Relaxed structures from a DFT study of the reaction H* + H* → H2(g) (recombinative desorption) at two neighbouring top atoms (Ga-H and Ga-H) on H-covered GaN(0001), strained by −1.5% in its plane

They can include metastable forms and reference structures, such as a clean host or a free molecule. Learned potentials proposed many of the starting structures, and made any amorphous part.

A slab (B3F9Ga48H18N48), relaxed in r2SCAN+rVV10 with the first 45 atoms held:
126
Lattice="10.84 0 0 -5.42 9.3877 0 0 0 25" pbc="T T F"
F 3.035 1.156 6
F 8.321 2.051 6
F -0.517 3.052 6
F -2.385 4.285 6
F 2.901 5.18 6
F 4.903 6.181 6
F 3.035 7.414 6
F -2.519 8.31 6
F -0.517 9.31 6
B 3.613 0 6.457
B -1.807 3.129 6.457
B 3.613 6.258 6.457
H 9.033 0 6.987
H 0.903 1.565 6.987
H 6.323 1.565 6.987
H 3.613 3.129 6.987
H 0.903 4.694 6.987
H 6.323 4.694 6.987
H -1.807 6.258 6.987
H -4.517 7.823 6.987
H 0.903 7.823 6.987
N 3.613 0 7.997
N 9.033 0 7.997
N 0.903 1.565 7.997
N 6.323 1.565 7.997
N -1.807 3.129 7.997
N 3.613 3.129 7.997
N 0.903 4.694 7.997
N 6.323 4.694 7.997
N -1.807 6.258 7.997
N 3.613 6.258 7.997
N -4.517 7.823 7.997
N 0.903 7.823 7.997
Ga 1.807 0 8.642
Ga 7.227 0 8.642
Ga -0.903 1.565 8.642
Ga 4.517 1.565 8.642
Ga 1.807 3.129 8.642
Ga 7.227 3.129 8.642
Ga -0.903 4.694 8.642
Ga 4.517 4.694 8.642
Ga -3.613 6.258 8.642
Ga 1.807 6.258 8.642
Ga -0.903 7.823 8.642
Ga 4.517 7.823 8.642
N 1.803 0 10.585
N 7.227 0 10.57
N -0.901 1.562 10.585
N 4.518 1.568 10.585
N 1.807 3.129 10.57
N 7.223 3.129 10.585
N -0.902 4.697 10.585
N 4.519 4.691 10.585
N -3.613 6.258 10.57
N 1.803 6.258 10.585
N -0.901 7.82 10.585
N 4.518 7.826 10.585
Ga 3.614 0 11.249
Ga 6.324 1.563 11.25
Ga -1.807 3.129 11.249
Ga 3.613 6.259 11.25
Ga -4.516 7.822 11.25
Ga 0.904 7.824 11.25
Ga 9.032 0 11.25
Ga 0.904 1.566 11.25
Ga 3.612 3.13 11.25
Ga 0.904 4.692 11.25
Ga 6.324 4.695 11.25
Ga -1.808 6.259 11.25
N 3.613 0 13.212
N 9.025 0 13.184
N 0.908 1.572 13.184
N 6.327 1.558 13.184
N -1.807 3.129 13.212
N 3.605 3.129 13.184
N 0.907 4.687 13.184
N 6.328 4.701 13.184
N -1.815 6.259 13.184
N 3.614 6.259 13.212
N -4.512 7.816 13.184
N 0.907 7.83 13.184
Ga 1.78 0 13.847
Ga -0.89 1.542 13.847
Ga 4.53 1.587 13.847
Ga 7.2 3.129 13.847
Ga -0.89 4.717 13.847
Ga 4.53 4.671 13.847
Ga 1.78 6.258 13.847
Ga -0.89 7.8 13.847
Ga 4.53 7.846 13.847
Ga 7.227 0 13.898
Ga 1.807 3.129 13.898
Ga -3.613 6.258 13.898
N 1.775 0 15.804
N 7.227 0 15.805
N -0.888 1.537 15.804
N 4.532 1.592 15.804
N 1.807 3.129 15.805
N 7.195 3.129 15.804
N -0.887 4.721 15.805
N 4.533 4.667 15.804
N -3.613 6.258 15.805
N 1.775 6.258 15.804
N -0.887 7.796 15.804
N 4.533 7.85 15.804
Ga 3.613 0 16.102
Ga -1.807 3.129 16.101
Ga 3.614 6.259 16.102
Ga 9.009 0 16.582
Ga 6.335 1.544 16.582
Ga 0.915 1.585 16.582
Ga 3.589 3.129 16.582
Ga 0.916 4.673 16.582
Ga 6.335 4.715 16.582
Ga -1.831 6.258 16.582
Ga -4.504 7.802 16.582
Ga 0.915 7.844 16.582
H 9.037 0 18.128
H 0.901 1.562 18.128
H 6.322 1.568 18.128
H 3.618 3.129 18.128
H 0.902 4.697 18.128
H 6.322 4.691 18.128
H -1.803 6.258 18.128
H -4.518 7.826 18.128
H 0.902 7.82 18.128

A slab (B3F9Ga48H16N48), relaxed in r2SCAN+rVV10 with the first 45 atoms held:
124
Lattice="10.84 0 0 -5.42 9.3877 0 0 0 25" pbc="T T F"
F 3.035 1.156 6
F 8.321 2.051 6
F -0.517 3.052 6
F -2.385 4.285 6
F 2.901 5.18 6
F 4.903 6.181 6
F 3.035 7.414 6
F -2.519 8.31 6
F -0.517 9.31 6
B 3.613 0 6.457
B -1.807 3.129 6.457
B 3.613 6.258 6.457
H 9.033 0 6.987
H 0.903 1.565 6.987
H 6.323 1.565 6.987
H 3.613 3.129 6.987
H 0.903 4.694 6.987
H 6.323 4.694 6.987
H -1.807 6.258 6.987
H -4.517 7.823 6.987
H 0.903 7.823 6.987
N 3.613 0 7.997
N 9.033 0 7.997
N 0.903 1.565 7.997
N 6.323 1.565 7.997
N -1.807 3.129 7.997
N 3.613 3.129 7.997
N 0.903 4.694 7.997
N 6.323 4.694 7.997
N -1.807 6.258 7.997
N 3.613 6.258 7.997
N -4.517 7.823 7.997
N 0.903 7.823 7.997
Ga 1.807 0 8.642
Ga 7.227 0 8.642
Ga -0.903 1.565 8.642
Ga 4.517 1.565 8.642
Ga 1.807 3.129 8.642
Ga 7.227 3.129 8.642
Ga -0.903 4.694 8.642
Ga 4.517 4.694 8.642
Ga -3.613 6.258 8.642
Ga 1.807 6.258 8.642
Ga -0.903 7.823 8.642
Ga 4.517 7.823 8.642
N 7.232 0.001 10.574
N 4.523 1.566 10.582
N 9.935 1.56 10.583
N 1.805 3.131 10.569
N 7.225 3.132 10.591
N -0.913 4.696 10.581
N 4.522 4.694 10.584
N 1.809 6.267 10.581
N 7.223 6.255 10.574
N -0.899 7.816 10.583
N 4.515 7.827 10.59
N -3.617 9.383 10.582
Ga 0.9 1.561 11.237
Ga 3.618 3.131 11.237
Ga 0.896 4.707 11.225
Ga -1.805 9.384 11.241
Ga 9.035 0.002 11.266
Ga 6.329 1.564 11.252
Ga -1.805 3.125 11.259
Ga 6.321 4.693 11.266
Ga -1.813 6.26 11.254
Ga 3.616 6.255 11.259
Ga 0.905 7.829 11.254
Ga 6.321 7.817 11.252
N 0.887 4.722 13.143
N 9.038 0.005 13.21
N 0.907 1.564 13.167
N 6.337 1.559 13.184
N -1.796 3.118 13.231
N 3.612 3.126 13.168
N 6.317 4.693 13.21
N 3.618 6.244 13.231
N -1.825 6.264 13.19
N 0.908 7.842 13.19
N 6.321 7.809 13.184
N -1.804 9.383 13.197
Ga 4.532 1.578 13.828
Ga 1.79 3.157 13.802
Ga -0.896 4.723 13.844
Ga 1.778 6.267 13.843
Ga -3.633 9.381 13.829
Ga 7.233 0.006 13.911
Ga -0.864 1.54 13.89
Ga 7.208 3.125 13.863
Ga 4.519 4.648 13.888
Ga 7.218 6.256 13.911
Ga -0.893 7.805 13.857
Ga 4.53 7.837 13.863
N 1.757 3.214 15.679
N 7.248 0.013 15.822
N 4.547 1.574 15.779
N 7.218 3.123 15.821
N -0.907 4.736 15.797
N 7.204 6.246 15.822
N 1.772 6.283 15.797
N -0.888 7.797 15.818
N 4.526 7.828 15.821
N -3.637 9.366 15.778
N -0.813 1.538 15.898
N 4.495 4.604 15.898
Ga 3.613 0 16.147
Ga -1.779 3.123 16.127
Ga 3.604 6.233 16.126
Ga 0.895 4.708 16.547
Ga 6.339 1.549 16.585
Ga 1.083 1.63 16.583
Ga 3.468 3.009 16.573
Ga 6.332 4.691 16.612
Ga -1.844 6.261 16.587
Ga 6.329 7.802 16.585
Ga 0.92 7.857 16.587
Ga 3.612 9.379 16.612
H 6.287 1.579 18.132
H 0.892 4.715 18.094
H -1.813 6.257 18.134
H 0.908 7.828 18.134
H -4.512 7.86 18.132
H 6.353 4.671 18.161
H 3.618 9.349 18.161

A slab (B3F9Ga48H16N48), relaxed in r2SCAN+rVV10 with the first 45 atoms held:
124
Lattice="10.84 0 0 -5.42 9.3877 0 0 0 25" pbc="T T F"
F 3.035 1.156 6
F 8.321 2.051 6
F -0.517 3.052 6
F -2.385 4.285 6
F 2.901 5.18 6
F 4.903 6.181 6
F 3.035 7.414 6
F -2.519 8.31 6
F -0.517 9.31 6
B 3.613 0 6.457
B -1.807 3.129 6.457
B 3.613 6.258 6.457
H 9.033 0 6.987
H 0.903 1.565 6.987
H 6.323 1.565 6.987
H 3.613 3.129 6.987
H 0.903 4.694 6.987
H 6.323 4.694 6.987
H -1.807 6.258 6.987
H -4.517 7.823 6.987
H 0.903 7.823 6.987
N 3.613 0 7.997
N 9.033 0 7.997
N 0.903 1.565 7.997
N 6.323 1.565 7.997
N -1.807 3.129 7.997
N 3.613 3.129 7.997
N 0.903 4.694 7.997
N 6.323 4.694 7.997
N -1.807 6.258 7.997
N 3.613 6.258 7.997
N -4.517 7.823 7.997
N 0.903 7.823 7.997
Ga 1.807 0 8.642
Ga 7.227 0 8.642
Ga -0.903 1.565 8.642
Ga 4.517 1.565 8.642
Ga 1.807 3.129 8.642
Ga 7.227 3.129 8.642
Ga -0.903 4.694 8.642
Ga 4.517 4.694 8.642
Ga -3.613 6.258 8.642
Ga 1.807 6.258 8.642
Ga -0.903 7.823 8.642
Ga 4.517 7.823 8.642
N 7.228 0 10.571
N 4.52 1.567 10.584
N 9.937 1.561 10.585
N 1.806 3.13 10.57
N 7.224 3.13 10.586
N -0.905 4.697 10.584
N 4.52 4.692 10.585
N 1.805 6.261 10.584
N 7.226 6.257 10.571
N -0.9 7.819 10.584
N 4.517 7.826 10.586
N -3.617 9.386 10.584
Ga 0.903 1.564 11.246
Ga 3.614 3.13 11.246
Ga 0.901 4.697 11.242
Ga -1.806 9.386 11.247
Ga 9.032 0 11.254
Ga 6.326 1.563 11.251
Ga -1.806 3.128 11.252
Ga 6.324 4.695 11.254
Ga -1.81 6.259 11.252
Ga 3.614 6.258 11.252
Ga 0.904 7.826 11.252
Ga 6.323 7.82 11.251
N 9.028 0 13.191
N 0.907 1.569 13.18
N 6.331 1.558 13.184
N -1.803 3.127 13.217
N 3.608 3.128 13.18
N 0.901 4.698 13.172
N 6.326 4.698 13.191
N -1.818 6.261 13.187
N 3.614 6.254 13.217
N 0.907 7.834 13.187
N 6.325 7.813 13.184
N -1.806 9.386 13.207
Ga 4.531 1.584 13.841
Ga -0.892 4.719 13.848
Ga 1.779 6.261 13.848
Ga -3.637 9.385 13.841
Ga 7.229 0.002 13.904
Ga -0.885 1.54 13.858
Ga 1.801 3.139 13.867
Ga 7.204 3.128 13.853
Ga 4.529 4.666 13.858
Ga 7.224 6.258 13.904
Ga -0.891 7.802 13.853
Ga 4.529 7.843 13.854
N 7.233 0.003 15.812
N -0.873 1.534 15.83
N 4.541 1.583 15.8
N 7.204 3.128 15.811
N 1.789 3.16 15.772
N -0.894 4.727 15.804
N 4.529 4.653 15.83
N 1.773 6.266 15.804
N 7.221 6.254 15.812
N -0.888 7.796 15.811
N 4.529 7.842 15.811
N -3.641 9.375 15.8
Ga 3.613 0 16.121
Ga -1.797 3.129 16.113
Ga 3.609 6.25 16.113
Ga 6.341 1.546 16.586
Ga 0.96 1.596 16.592
Ga 3.558 3.096 16.592
Ga 0.907 4.687 16.58
Ga 6.338 4.707 16.594
Ga -1.835 6.26 16.586
Ga 0.916 7.848 16.586
Ga 6.33 7.799 16.586
Ga 3.595 9.382 16.594
H 6.324 1.57 18.133
H 0.887 4.72 18.126
H 6.337 4.683 18.141
H -1.807 6.259 18.132
H 0.903 7.823 18.132
H 6.318 7.825 18.133
H 3.615 9.37 18.141
